Relaxed crystal structures

MgBrCl (P-3m1), relaxed in r2SCAN+rVV10:
{"group": "P-3m1", "cell": {"a": 3.729, "c": 12.646}, "sites": [["Br", "2c", 0, 0, 0.1521], ["Mg", "2d", "1/3", "2/3", 0.2738], ["Cl", "2d", "2/3", "1/3", 0.3786]]}

MgCl2 (R-3m), relaxed in HSE06+D3:
{"group": "R-3m", "cell": {"a": 3.597, "c": 17.284}, "sites": [["Mg", "3a", 0, 0, 0], ["Cl", "6c", 0, 0, 0.2545]]}

Mg2BeCl6 (P-31m), relaxed in r2SCAN+rVV10:
{"group": "P-31m", "cell": {"a": 6.07, "c": 5.814}, "sites": [["Be", "1a", 0, 0, 0], ["Mg", "2c", "1/3", "2/3", 0], ["Cl", "6k", 0.311, 0, 0.2282]]}

MgCl2 (R-3m), relaxed in r2SCAN+rVV10:
{"group": "R-3m", "cell": {"a": 3.617, "c": 19.218}, "sites": [["Mg", "3a", 0, 0, 0], ["Cl", "6c", 0, 0, 0.4047]]}
